Relaxed structures from a DFT study of the C54 TiSi2(001) / 4 atomic planes of hcp Ti(0001) / bcc Mo(110) junction

They can include metastable forms and reference structures, such as a clean host or a free molecule. Learned potentials proposed many of the starting structures, and made any amorphous part.

The stack (Mo105Si70Ti111), relaxed in r2SCAN under constraints:
286
Lattice="12.8294 0 0 6.2543 11.1987 0 0 0 43" pbc="T T F"
Ti 6.415 0 6.504
Si 9.186 0.538 6.5
Si 11.868 1.062 6.5
Ti 1.81 1.6 6.504
Si 4.581 2.138 6.5
Si 7.263 2.662 6.5
Ti 10.034 3.2 6.504
Si 12.805 3.737 6.5
Si 2.659 4.262 6.5
Ti 5.43 4.799 6.504
Si 8.2 5.337 6.5
Si 10.883 5.861 6.5
Ti 13.654 6.399 6.504
Si 16.425 6.937 6.5
Si 6.278 7.461 6.5
Ti 9.049 7.999 6.504
Si 11.82 8.537 6.5
Si 14.503 9.061 6.5
Ti 17.274 9.599 6.504
Si 7.215 10.137 6.5
Si 9.898 10.661 6.5
Ti 0 0 8.613
Si 2.771 0.538 8.617
Si 5.454 1.062 8.617
Ti 8.225 1.6 8.613
Si 10.995 2.138 8.617
Si 13.678 2.662 8.617
Ti 3.62 3.2 8.613
Si 6.391 3.737 8.617
Si 9.073 4.262 8.617
Ti 11.844 4.799 8.613
Si 14.615 5.337 8.617
Si 4.468 5.861 8.617
Ti 7.239 6.399 8.613
Si 10.01 6.937 8.617
Si 12.693 7.461 8.617
Ti 15.464 7.999 8.613
Si 5.406 8.537 8.617
Si 8.088 9.061 8.617
Ti 10.859 9.599 8.613
Si 13.63 10.137 8.617
Si 16.313 10.661 8.617
Ti 10.518 0.812 10.732
Si 13.234 1.39 10.708
Ti 14.14 4.009 10.748
Si 14.98 6.661 10.747
Si 10.459 8.203 10.705
Ti 13.165 8.791 10.732
Si 15.945 9.337 10.745
Ti 8.559 10.398 10.714
Si 7.736 0.265 10.753
Si 3.15 1.861 10.785
Ti 5.93 2.399 10.758
Si 8.708 2.941 10.751
Si 11.362 3.459 10.775
Si 4.108 4.527 10.761
Si 6.75 5.074 10.763
Ti 9.551 5.588 10.752
Si 12.327 6.143 10.772
Ti 4.932 7.198 10.754
Si 7.712 7.738 10.78
Si 5.793 9.854 10.76
Si 11.323 10.94 10.765
Si 1.387 0.447 12.706
Si 9.474 9.143 12.707
Si 12.33 9.935 12.786
Si 17.625 10.884 12.776
Ti 4.067 0.684 12.94
Si 6.901 1.381 12.878
Si 9.587 1.863 12.875
Ti 12.381 2.368 12.899
Si 2.287 3.033 12.863
Si 4.964 3.413 12.911
Ti 7.702 3.98 12.868
Si 10.53 4.472 12.885
Si 13.156 5.117 12.863
Ti 3.145 5.613 12.866
Si 5.881 6.181 12.919
Si 8.557 6.558 12.852
Ti 11.314 7.24 12.904
Si 14.1 7.745 12.861
Si 16.792 8.224 12.855
Ti 6.791 8.909 12.941
Ti 14.976 10.401 12.89
Si 8.593 10.398 14.636
Si 12.701 0.162 14.711
Si 10.986 9.464 14.714
Ti 1.998 1.677 14.918
Ti 8.818 7.896 14.9
Ti 17.1 9.623 14.919
Ti 6.619 0.005 14.968
Si 9.34 0.613 15.037
Si 4.721 1.997 15.011
Ti 9.886 3.242 14.992
Ti 5.419 4.781 15.012
Ti 13.794 6.361 14.954
Si 6.091 7.63 15.031
Si 14.364 8.988 15.028
Si 7.266 2.653 15.1
Si 2.785 4.297 15.06
Si 8.033 5.301 15.059
Si 16.393 7.008 15.067
Si 12.467 2.5 15.514
Si 11.823 4.841 15.52
Si 11.228 7.166 15.509
Ti 7.073 9.671 16.6
Ti 10.11 11.158 16.659
Ti 12.445 9.188 16.942
Ti 11.242 0.493 16.972
Ti 9.636 5.432 17.026
Ti 3.572 2.828 17.111
Ti 14.007 4.3 17.072
Ti 7.141 6.73 17.134
Ti 6.105 1.476 17.22
Ti 8.785 1.966 17.165
Ti 3.933 5.59 17.241
Ti 14.816 7.605 17.169
Ti 4.655 8.336 17.193
Ti 15.116 10.36 17.22
Ti 7.006 4.078 17.333
Ti 9.723 8.226 17.373
Ti 1.093 1.513 17.473
Ti 11.366 3.35 17.582
Ti 12.247 6.323 17.632
Ti 10.714 9.66 19.348
Ti 18.368 10.191 19.303
Ti 13.261 10.79 19.272
Ti 8.282 11.035 19.286
Ti 4.406 1.283 19.381
Ti 4.966 4.08 19.41
Ti 5.268 7 19.422
Ti 7.723 8.366 19.374
Ti 9.745 0.703 19.478
Ti 2.266 3.118 19.516
Ti 15.172 5.937 19.463
Ti 10.285 6.562 19.546
Ti 13.066 7.983 19.513
Ti 15.76 8.873 19.537
Ti 7.294 2.43 19.6
Ti 9.81 3.661 19.578
Ti 7.701 5.488 19.557
Ti 12.261 1.777 19.676
Ti 12.681 4.668 19.708
Ti 6.245 1.03 21.744
Ti 1.316 1.49 21.692
Ti 4.194 5.653 21.723
Ti 9.559 8.197 21.705
Ti 17.449 8.586 21.741
Ti 7.135 9.896 21.69
Ti 9.834 11.054 21.717
Ti 11.294 0.224 21.829
Ti 3.965 2.791 21.787
Ti 6.595 4.059 21.788
Ti 12.008 6.47 21.826
Ti 6.911 6.925 21.802
Ti 14.666 7.398 21.846
Ti 12.314 9.389 21.786
Ti 14.859 10.552 21.781
Ti 9.053 2.245 21.861
Ti 11.603 3.389 21.91
Ti 14.366 4.433 21.877
Ti 9.319 5.192 21.854
Ti 12.437 1.739 24.006
Ti 15.716 8.985 23.98
Ti 10.631 9.562 24.045
Ti 9.762 0.892 24.144
Ti 4.633 1.186 24.075
Ti 7.334 2.54 24.069
Ti 2.212 2.753 24.1
Ti 4.902 4.059 24.091
Ti 12.7 5.015 24.115
Ti 7.631 5.385 24.113
Ti 15.392 5.798 24.088
Ti 10.341 6.756 24.083
Ti 5.177 6.911 24.084
Ti 13.071 8.008 24.119
Ti 7.909 8.246 24.052
Ti 5.519 9.827 24.093
Ti 13.336 10.909 24.109
Ti 8.176 11.079 24.059
Ti 10.058 3.859 24.181
Mo 3.286 0.386 26.34
Mo 5.985 1.926 26.345
Mo 9.262 8.883 26.335
Mo 8.404 0.825 26.425
Mo 0.846 1.465 26.398
Mo 11.165 2.453 26.404
Mo 3.569 3.077 26.376
Mo 8.683 3.483 26.388
Mo 13.918 4.101 26.389
Mo 6.271 4.636 26.354
Mo 11.395 5.098 26.444
Mo 3.848 5.74 26.417
Mo 8.969 6.183 26.358
Mo 14.152 6.738 26.396
Mo 6.553 7.345 26.355
Mo 11.676 7.749 26.385
Mo 16.917 8.382 26.383
Mo 14.415 9.379 26.405
Mo 6.843 10.01 26.389
Mo 11.96 10.424 26.356
Mo 17.171 11.018 26.38
Mo 7.085 0.075 28.623
Mo 4.627 1.148 28.597
Mo 2.169 2.226 28.623
Mo 7.351 2.747 28.613
Mo 4.896 3.816 28.608
Mo 10.078 4.338 28.636
Mo 7.618 5.416 28.603
Mo 5.159 6.493 28.619
Mo 10.341 7.017 28.616
Mo 7.886 8.085 28.602
Mo 13.074 8.599 28.635
Mo 5.427 9.165 28.635
Mo 10.614 9.679 28.598
Mo 8.157 10.752 28.606
Mo 12.273 0.624 28.663
Mo 9.819 1.663 28.65
Mo 12.541 3.275 28.678
Mo 15.263 4.895 28.654
Mo 12.807 5.934 28.662
Mo 15.531 7.554 28.673
Mo 15.8 10.201 28.669
Mo 3.267 0.349 30.874
Mo 8.442 0.884 30.888
Mo 0.813 1.407 30.891
Mo 5.988 1.947 30.876
Mo 11.172 2.485 30.895
Mo 3.536 3.012 30.88
Mo 8.71 3.547 30.88
Mo 13.906 4.076 30.893
Mo 6.258 4.617 30.876
Mo 11.435 5.153 30.891
Mo 3.805 5.676 30.888
Mo 8.979 6.215 30.876
Mo 14.167 6.75 30.894
Mo 6.528 7.283 30.877
Mo 11.703 7.816 30.882
Mo 16.9 8.341 30.893
Mo 9.25 8.883 30.874
Mo 14.43 9.42 30.893
Mo 6.797 9.943 30.883
Mo 11.972 10.479 30.875
Mo 17.164 11.011 30.893
Mo 7.086 0.081 33.142
Mo 12.271 0.614 33.142
Mo 4.627 1.148 33.142
Mo 9.812 1.681 33.142
Mo 2.168 2.214 33.142
Mo 7.354 2.748 33.142
Mo 12.539 3.281 33.142
Mo 4.895 3.814 33.142
Mo 10.08 4.347 33.142
Mo 15.265 4.881 33.142
Mo 7.621 5.414 33.142
Mo 12.806 5.947 33.142
Mo 5.162 6.48 33.142
Mo 10.347 7.014 33.142
Mo 15.532 7.547 33.142
Mo 7.888 8.08 33.142
Mo 13.073 8.614 33.142
Mo 5.429 9.147 33.142
Mo 10.614 9.68 33.142
Mo 15.8 10.213 33.142
Mo 8.155 10.747 33.142
Mo 3.264 0.348 35.401
Mo 8.449 0.881 35.401
Mo 0.805 1.414 35.401
Mo 5.99 1.948 35.401
Mo 11.176 2.481 35.401
Mo 3.531 3.014 35.401
Mo 8.717 3.547 35.401
Mo 13.902 4.081 35.401
Mo 6.258 4.614 35.401
Mo 11.443 5.147 35.401
Mo 3.799 5.681 35.401
Mo 8.984 6.214 35.401
Mo 14.169 6.747 35.401
Mo 6.525 7.28 35.401
Mo 11.71 7.814 35.401
Mo 16.895 8.347 35.401
Mo 9.251 8.88 35.401
Mo 14.436 9.413 35.401
Mo 6.792 9.947 35.401
Mo 11.977 10.48 35.401
Mo 17.163 11.013 35.401

The stack (Mo105Si70Ti111), relaxed in r2SCAN under constraints:
286
Lattice="12.8294 0 0 6.2543 11.1987 0 0 0 43" pbc="T T F"
Ti 6.415 0 6.504
Si 9.186 0.538 6.5
Si 11.868 1.062 6.5
Ti 1.81 1.6 6.504
Si 4.581 2.138 6.5
Si 7.263 2.662 6.5
Ti 10.034 3.2 6.504
Si 12.805 3.737 6.5
Si 2.659 4.262 6.5
Ti 5.43 4.799 6.504
Si 8.2 5.337 6.5
Si 10.883 5.861 6.5
Ti 13.654 6.399 6.504
Si 16.425 6.937 6.5
Si 6.278 7.461 6.5
Ti 9.049 7.999 6.504
Si 11.82 8.537 6.5
Si 14.503 9.061 6.5
Ti 17.274 9.599 6.504
Si 7.215 10.137 6.5
Si 9.898 10.661 6.5
Ti 0 0 8.613
Si 2.771 0.538 8.617
Si 5.454 1.062 8.617
Ti 8.225 1.6 8.613
Si 10.995 2.138 8.617
Si 13.678 2.662 8.617
Ti 3.62 3.2 8.613
Si 6.391 3.737 8.617
Si 9.073 4.262 8.617
Ti 11.844 4.799 8.613
Si 14.615 5.337 8.617
Si 4.468 5.861 8.617
Ti 7.239 6.399 8.613
Si 10.01 6.937 8.617
Si 12.693 7.461 8.617
Ti 15.464 7.999 8.613
Si 5.406 8.537 8.617
Si 8.088 9.061 8.617
Ti 10.859 9.599 8.613
Si 13.63 10.137 8.617
Si 16.313 10.661 8.617
Si 7.746 0.263 10.744
Ti 10.526 0.806 10.732
Si 13.233 1.396 10.708
Si 8.707 2.94 10.744
Ti 9.548 5.591 10.748
Si 14.985 6.655 10.75
Si 10.454 8.212 10.707
Ti 13.172 8.785 10.73
Ti 8.555 10.401 10.716
Si 3.147 1.862 10.782
Ti 5.927 2.402 10.753
Si 11.363 3.455 10.773
Ti 14.139 4.01 10.755
Si 4.11 4.526 10.765
Si 6.749 5.074 10.761
Si 12.328 6.14 10.773
Ti 4.93 7.201 10.76
Si 7.708 7.74 10.787
Si 15.955 9.333 10.753
Si 5.792 9.858 10.767
Si 11.318 10.945 10.759
Si 1.39 0.459 12.713
Si 9.466 9.149 12.706
Si 12.321 9.917 12.768
Si 17.613 10.862 12.789
Ti 4.071 0.692 12.943
Si 6.897 1.38 12.851
Si 9.593 1.859 12.853
Ti 12.376 2.362 12.909
Si 2.305 3.039 12.858
Si 4.979 3.42 12.921
Ti 7.717 3.99 12.863
Si 10.533 4.488 12.861
Si 13.159 5.128 12.888
Ti 3.158 5.619 12.872
Si 5.897 6.189 12.914
Si 8.568 6.569 12.865
Ti 11.307 7.234 12.894
Si 14.102 7.732 12.868
Si 16.787 8.219 12.881
Ti 6.79 8.915 12.947
Ti 14.968 10.399 12.886
Si 8.518 10.395 14.643
Si 12.708 0.126 14.717
Si 10.985 9.439 14.696
Ti 2.05 1.699 14.913
Ti 9.899 3.241 14.944
Ti 8.863 7.918 14.927
Ti 12.845 11.176 14.907
Si 9.34 0.624 15.007
Si 4.77 1.971 15.038
Ti 5.438 4.825 15.014
Ti 13.813 6.355 14.988
Si 6.138 7.603 15.024
Si 14.346 8.975 15.018
Ti 17.071 9.591 14.976
Si 7.294 2.604 15.062
Si 2.838 4.294 15.068
Si 8.068 5.291 15.068
Si 16.434 6.942 15.11
Si 12.467 2.42 15.514
Si 11.881 4.744 15.482
Si 11.222 7.091 15.502
Ti 10.044 11.114 16.601
Ti 7.004 9.64 16.681
Ti 11.247 0.416 16.94
Ti 12.444 9.111 16.949
Ti 14.069 4.148 17.033
Ti 8.882 2.009 17.143
Ti 9.686 5.292 17.064
Ti 7.282 6.757 17.123
Ti 6.211 1.246 17.182
Ti 3.733 2.871 17.151
Ti 14.915 7.651 17.16
Ti 4.755 8.12 17.245
Ti 14.845 10.44 17.157
Ti 6.88 3.994 17.252
Ti 1.115 1.378 17.405
Ti 3.835 5.527 17.357
Ti 12.375 6.242 17.531
Ti 9.753 8.055 17.484
Ti 11.468 3.284 17.628
Ti 8.83 9.731 19.31
Ti 16.675 10.038 19.268
Ti 11.556 10.608 19.273
Ti 3.115 1.208 19.387
Ti 5.591 2.549 19.445
Ti 8.511 3.659 19.426
Ti 5.871 5.489 19.432
Ti 6.447 8.295 19.413
Ti 13.968 8.957 19.438
Ti 6.41 11.109 19.379
Ti 7.947 0.721 19.457
Ti 10.661 1.654 19.495
Ti 8.546 6.456 19.545
Ti 13.425 3.08 19.601
Ti 3.182 4.097 19.599
Ti 10.989 5.001 19.627
Ti 13.913 5.963 19.584
Ti 11.464 7.821 19.572
Ti 16.425 7.16 19.681
Ti 6.287 0.865 21.721
Ti 1.325 1.408 21.744
Ti 6.668 3.855 21.741
Ti 9.591 7.997 21.67
Ti 15.055 10.379 21.732
Ti 9.942 10.836 21.728
Ti 11.399 0.391 21.789
Ti 9.002 2.128 21.778
Ti 3.892 2.596 21.847
Ti 11.637 3.319 21.764
Ti 9.325 5.027 21.838
Ti 12.072 6.255 21.837
Ti 6.799 6.748 21.841
Ti 14.634 7.53 21.819
Ti 17.462 8.723 21.79
Ti 12.371 9.255 21.776
Ti 7.288 9.659 21.769
Ti 14.428 4.595 21.894
Ti 4.28 5.481 21.866
Ti 13.364 3.037 23.99
Ti 16.363 7.158 24.003
Ti 6.476 11.162 24.025
Ti 8.015 0.805 24.056
Ti 2.869 1.012 24.096
Ti 10.715 2.093 24.101
Ti 5.601 2.348 24.058
Ti 8.297 3.672 24.089
Ti 11.054 4.98 24.119
Ti 5.877 5.172 24.143
Ti 8.579 6.54 24.067
Ti 11.283 7.859 24.055
Ti 6.151 8.124 24.14
Ti 14.006 9.173 24.119
Ti 8.868 9.354 24.075
Ti 16.652 10.293 24.063
Ti 11.556 10.715 24.076
Ti 3.185 3.982 24.177
Ti 13.707 6.234 24.153
Mo 6.667 0.24 26.345
Mo 6.958 2.942 26.349
Mo 9.938 7.197 26.341
Mo 10.221 9.898 26.348
Mo 11.859 0.769 26.376
Mo 4.252 1.389 26.371
Mo 9.372 1.788 26.374
Mo 1.786 2.41 26.397
Mo 12.108 3.407 26.404
Mo 4.547 4.041 26.441
Mo 9.66 4.482 26.358
Mo 14.861 5.046 26.401
Mo 7.245 5.645 26.372
Mo 12.352 6.066 26.415
Mo 4.786 6.693 26.414
Mo 15.107 7.686 26.403
Mo 7.529 8.318 26.403
Mo 12.639 8.735 26.361
Mo 17.865 9.327 26.386
Mo 15.35 10.333 26.411
Mo 7.789 10.969 26.411
Mo 2.863 0.534 28.63
Mo 8.048 1.053 28.609
Mo 5.594 2.121 28.616
Mo 10.777 2.638 28.627
Mo 8.32 3.72 28.603
Mo 5.86 4.794 28.631
Mo 11.04 5.317 28.614
Mo 8.583 6.39 28.609
Mo 13.769 6.907 28.641
Mo 6.12 7.472 28.643
Mo 11.307 7.991 28.605
Mo 8.852 9.059 28.617
Mo 14.034 9.58 28.621
Mo 11.575 10.656 28.6
Mo 13.233 1.589 28.674
Mo 3.126 3.203 28.655
Mo 13.5 4.242 28.671
Mo 3.398 5.865 28.682
Mo 16.492 8.514 28.675
Mo 6.388 10.138 28.661
Mo 16.762 11.171 28.65
Mo 6.685 0.251 30.879
Mo 11.868 0.791 30.896
Mo 4.232 1.319 30.882
Mo 9.409 1.854 30.882
Mo 1.771 2.381 30.898
Mo 6.956 2.919 30.879
Mo 12.132 3.459 30.894
Mo 4.502 3.982 30.894
Mo 9.677 4.517 30.879
Mo 14.862 5.055 30.897
Mo 7.226 5.587 30.881
Mo 12.399 6.124 30.888
Mo 4.767 6.648 30.898
Mo 9.947 7.185 30.879
Mo 15.126 7.727 30.897
Mo 7.494 8.251 30.886
Mo 12.669 8.786 30.88
Mo 17.859 9.318 30.896
Mo 10.218 9.854 30.879
Mo 15.393 10.391 30.89
Mo 7.762 10.914 30.893
Mo 2.865 0.518 33.146
Mo 8.05 1.052 33.146
Mo 13.235 1.585 33.146
Mo 5.591 2.118 33.146
Mo 10.776 2.651 33.146
Mo 3.132 3.185 33.146
Mo 8.317 3.718 33.146
Mo 13.503 4.251 33.146
Mo 5.858 4.784 33.146
Mo 11.044 5.318 33.146
Mo 3.399 5.851 33.146
Mo 8.585 6.384 33.146
Mo 13.77 6.918 33.146
Mo 6.126 7.451 33.146
Mo 11.311 7.984 33.146
Mo 16.496 8.517 33.146
Mo 8.852 9.051 33.146
Mo 14.037 9.584 33.146
Mo 6.393 10.117 33.146
Mo 11.578 10.65 33.146
Mo 16.763 11.184 33.146
Mo 6.687 0.252 35.405
Mo 11.872 0.785 35.405
Mo 4.228 1.318 35.405
Mo 9.413 1.851 35.405
Mo 1.769 2.385 35.405
Mo 6.954 2.918 35.405
Mo 12.139 3.451 35.405
Mo 4.495 3.985 35.405
Mo 9.68 4.518 35.405
Mo 14.866 5.051 35.405
Mo 7.221 5.584 35.405
Mo 12.407 6.118 35.405
Mo 4.763 6.651 35.405
Mo 9.948 7.184 35.405
Mo 15.133 7.717 35.405
Mo 7.489 8.251 35.405
Mo 12.674 8.784 35.405
Mo 17.859 9.317 35.405
Mo 10.215 9.85 35.405
Mo 15.4 10.384 35.405
Mo 7.756 10.917 35.405

The stack (Mo105Si70Ti111), relaxed in r2SCAN under constraints:
286
Lattice="12.8294 0 0 6.2543 11.1987 0 0 0 43" pbc="T T F"
Ti 6.415 0 6.504
Si 9.186 0.538 6.5
Si 11.868 1.062 6.5
Ti 1.81 1.6 6.504
Si 4.581 2.138 6.5
Si 7.263 2.662 6.5
Ti 10.034 3.2 6.504
Si 12.805 3.737 6.5
Si 2.659 4.262 6.5
Ti 5.43 4.799 6.504
Si 8.2 5.337 6.5
Si 10.883 5.861 6.5
Ti 13.654 6.399 6.504
Si 16.425 6.937 6.5
Si 6.278 7.461 6.5
Ti 9.049 7.999 6.504
Si 11.82 8.537 6.5
Si 14.503 9.061 6.5
Ti 17.274 9.599 6.504
Si 7.215 10.137 6.5
Si 9.898 10.661 6.5
Ti 0 0 8.613
Si 2.771 0.538 8.617
Si 5.454 1.062 8.617
Ti 8.225 1.6 8.613
Si 10.995 2.138 8.617
Si 13.678 2.662 8.617
Ti 3.62 3.2 8.613
Si 6.391 3.737 8.617
Si 9.073 4.262 8.617
Ti 11.844 4.799 8.613
Si 14.615 5.337 8.617
Si 4.468 5.861 8.617
Ti 7.239 6.399 8.613
Si 10.01 6.937 8.617
Si 12.693 7.461 8.617
Ti 15.464 7.999 8.613
Si 5.406 8.537 8.617
Si 8.088 9.061 8.617
Ti 10.859 9.599 8.613
Si 13.63 10.137 8.617
Si 16.313 10.661 8.617
Ti 9.543 5.594 10.63
Si 11.442 3.405 10.714
Si 7.636 7.799 10.702
Si 10.456 8.208 10.716
Ti 8.572 10.391 10.744
Si 7.754 0.263 10.765
Ti 10.536 0.817 10.772
Si 13.312 1.347 10.76
Si 3.157 1.843 10.781
Ti 5.958 2.411 10.769
Si 8.728 2.939 10.762
Ti 14.147 3.998 10.788
Si 4.115 4.526 10.775
Si 6.753 5.08 10.76
Si 12.314 6.106 10.787
Si 14.968 6.652 10.77
Ti 4.925 7.203 10.763
Ti 13.164 8.769 10.752
Si 15.947 9.341 10.77
Si 5.776 9.862 10.774
Si 11.334 10.938 10.779
Si 10.466 4.492 12.598
Si 8.542 6.643 12.585
Si 1.381 0.326 12.818
Si 9.442 9.093 12.766
Si 12.301 9.868 12.801
Si 17.687 10.86 12.832
Si 6.991 1.409 12.866
Si 2.362 2.989 12.879
Si 5.024 3.446 12.947
Ti 7.77 4.056 12.918
Ti 3.122 5.591 12.892
Si 5.921 6.232 12.897
Ti 11.268 7.121 12.909
Si 14.052 7.677 12.924
Si 16.775 8.212 12.888
Ti 6.775 8.885 12.939
Ti 14.984 10.416 12.933
Ti 4.095 0.699 12.956
Si 9.605 1.923 12.954
Ti 12.374 2.364 12.955
Si 13.06 5.013 12.959
Si 10.898 9.321 14.781
Si 8.565 10.139 14.841
Si 12.616 0.344 14.89
Ti 2.153 1.582 14.935
Ti 10.901 4.651 14.944
Ti 8.662 7.409 14.851
Ti 12.773 11.145 14.873
Ti 5.558 4.942 15.001
Ti 17.041 9.607 14.967
Si 4.829 1.979 15.065
Si 7.228 2.614 15.057
Si 2.876 4.273 15.111
Ti 13.721 6.236 15.071
Si 16.34 6.978 15.096
Si 6.013 7.688 15.091
Si 14.322 8.963 15.078
Si 9.162 0.508 15.171
Si 13.223 3.481 15.19
Si 11.037 2.126 15.263
Si 8.188 4.799 15.465
Si 11.155 7.08 15.586
Ti 3.924 0.017 16.615
Ti 6.853 9.717 16.743
Ti 9.082 2.521 16.976
Ti 12.406 9.147 16.97
Ti 11.106 0.3 17.103
Ti 9.509 8.462 17.136
Ti 6.439 1.219 17.157
Ti 13.684 1.533 17.22
Ti 3.849 2.868 17.198
Ti 7.082 6.686 17.215
Ti 14.805 7.57 17.227
Ti 14.34 4.309 17.328
Ti 3.951 5.574 17.307
Ti 9.625 5.586 17.344
Ti 4.62 8.229 17.257
Ti 14.846 10.391 17.345
Ti 11.618 3.496 17.398
Ti 6.55 3.915 17.4
Ti 12.249 6.281 17.675
Ti 2.913 1.317 19.329
Ti 11.613 10.77 19.254
Ti 0.148 0.068 19.426
Ti 8.017 0.933 19.418
Ti 8.414 3.819 19.433
Ti 6.311 8.418 19.409
Ti 8.828 9.743 19.368
Ti 10.682 1.8 19.468
Ti 5.532 2.478 19.516
Ti 5.863 5.567 19.505
Ti 11.174 7.978 19.498
Ti 13.839 8.913 19.522
Ti 16.653 10.069 19.453
Ti 13.357 3.073 19.583
Ti 3.255 4.202 19.618
Ti 8.614 6.737 19.559
Ti 16.367 7.211 19.611
Ti 10.994 4.861 19.714
Ti 13.864 5.995 19.669
Ti 9.928 11.018 21.654
Ti 11.394 0.311 21.836
Ti 6.335 0.981 21.769
Ti 1.264 1.452 21.805
Ti 9.001 2.292 21.772
Ti 3.896 2.656 21.835
Ti 6.623 3.93 21.757
Ti 9.244 5.204 21.843
Ti 12.018 6.471 21.819
Ti 6.891 6.857 21.831
Ti 9.578 8.119 21.794
Ti 17.374 8.586 21.846
Ti 12.216 9.354 21.771
Ti 7.221 9.771 21.755
Ti 14.999 10.5 21.79
Ti 11.709 3.262 21.882
Ti 14.334 4.44 21.92
Ti 4.21 5.611 21.867
Ti 14.717 7.465 21.904
Ti 13.905 9.083 24.038
Ti 8.005 0.921 24.066
Ti 2.889 1.27 24.104
Ti 10.636 1.792 24.095
Ti 5.632 2.625 24.099
Ti 8.319 3.901 24.115
Ti 10.981 4.967 24.05
Ti 5.909 5.459 24.111
Ti 8.614 6.815 24.14
Ti 11.297 8.035 24.122
Ti 6.17 8.32 24.114
Ti 8.892 9.666 24.078
Ti 16.555 9.93 24.122
Ti 11.568 10.968 24.091
Ti 6.422 11.147 24.125
Ti 13.303 2.822 24.162
Ti 3.172 4.113 24.154
Ti 13.614 5.866 24.161
Ti 16.301 6.987 24.181
Mo 1.561 0.446 26.381
Mo 6.687 0.864 26.415
Mo 4.266 1.985 26.372
Mo 9.436 2.501 26.416
Mo 1.85 3.126 26.424
Mo 6.968 3.534 26.391
Mo 12.199 4.151 26.418
Mo 4.556 4.693 26.386
Mo 9.688 5.144 26.434
Mo 7.253 6.235 26.38
Mo 12.441 6.782 26.417
Mo 4.835 7.393 26.404
Mo 9.95 7.803 26.412
Mo 15.194 8.424 26.425
Mo 7.533 8.949 26.37
Mo 12.681 9.42 26.423
Mo 17.94 10.062 26.433
Mo 10.233 10.484 26.368
Mo 15.447 11.066 26.402
Mo 11.956 1.509 26.456
Mo 14.962 5.78 26.474
Mo 5.372 0.121 28.637
Mo 2.916 1.194 28.629
Mo 5.641 2.79 28.63
Mo 3.187 3.86 28.647
Mo 8.367 4.382 28.646
Mo 5.909 5.461 28.627
Mo 8.631 7.06 28.635
Mo 6.174 8.131 28.634
Mo 8.898 9.728 28.626
Mo 6.442 10.799 28.648
Mo 10.553 0.676 28.694
Mo 8.099 1.71 28.667
Mo 13.284 2.277 28.661
Mo 10.824 3.328 28.705
Mo 13.546 4.944 28.689
Mo 11.091 5.981 28.685
Mo 16.279 6.539 28.66
Mo 13.817 7.603 28.705
Mo 11.359 8.647 28.653
Mo 16.54 9.215 28.668
Mo 14.084 10.251 28.691
Mo 1.556 0.394 30.902
Mo 6.732 0.931 30.911
Mo 11.928 1.454 30.92
Mo 4.279 1.99 30.902
Mo 9.458 2.533 30.92
Mo 1.826 3.058 30.91
Mo 7 3.592 30.904
Mo 12.191 4.123 30.922
Mo 4.549 4.66 30.903
Mo 9.723 5.2 30.916
Mo 14.923 5.722 30.918
Mo 7.27 6.257 30.902
Mo 12.453 6.798 30.921
Mo 4.818 7.328 30.905
Mo 9.992 7.863 30.908
Mo 15.187 8.389 30.922
Mo 7.541 8.926 30.902
Mo 12.717 9.467 30.918
Mo 17.916 9.99 30.912
Mo 10.262 10.524 30.902
Mo 15.45 11.06 30.92
Mo 5.375 0.126 33.169
Mo 10.561 0.659 33.169
Mo 2.916 1.192 33.169
Mo 8.102 1.726 33.169
Mo 13.287 2.259 33.169
Mo 5.643 2.792 33.169
Mo 10.828 3.325 33.169
Mo 3.184 3.859 33.169
Mo 8.369 4.392 33.169
Mo 13.554 4.925 33.169
Mo 5.91 5.458 33.169
Mo 11.095 5.992 33.169
Mo 16.28 6.525 33.169
Mo 8.636 7.058 33.169
Mo 13.821 7.592 33.169
Mo 6.177 8.125 33.169
Mo 11.362 8.658 33.169
Mo 16.548 9.191 33.169
Mo 8.903 9.725 33.169
Mo 14.089 10.258 33.169
Mo 6.444 10.791 33.169
Mo 1.553 0.392 35.428
Mo 6.738 0.926 35.428
Mo 11.924 1.459 35.428
Mo 4.279 1.992 35.428
Mo 9.465 2.525 35.428
Mo 1.82 3.059 35.428
Mo 7.006 3.592 35.428
Mo 12.191 4.125 35.428
Mo 4.547 4.659 35.428
Mo 9.732 5.192 35.428
Mo 14.917 5.725 35.428
Mo 7.273 6.258 35.428
Mo 12.458 6.792 35.428
Mo 4.814 7.325 35.428
Mo 9.999 7.858 35.428
Mo 15.184 8.391 35.428
Mo 7.54 8.925 35.428
Mo 12.725 9.458 35.428
Mo 17.911 9.991 35.428
Mo 10.266 10.525 35.428
Mo 15.452 11.058 35.428
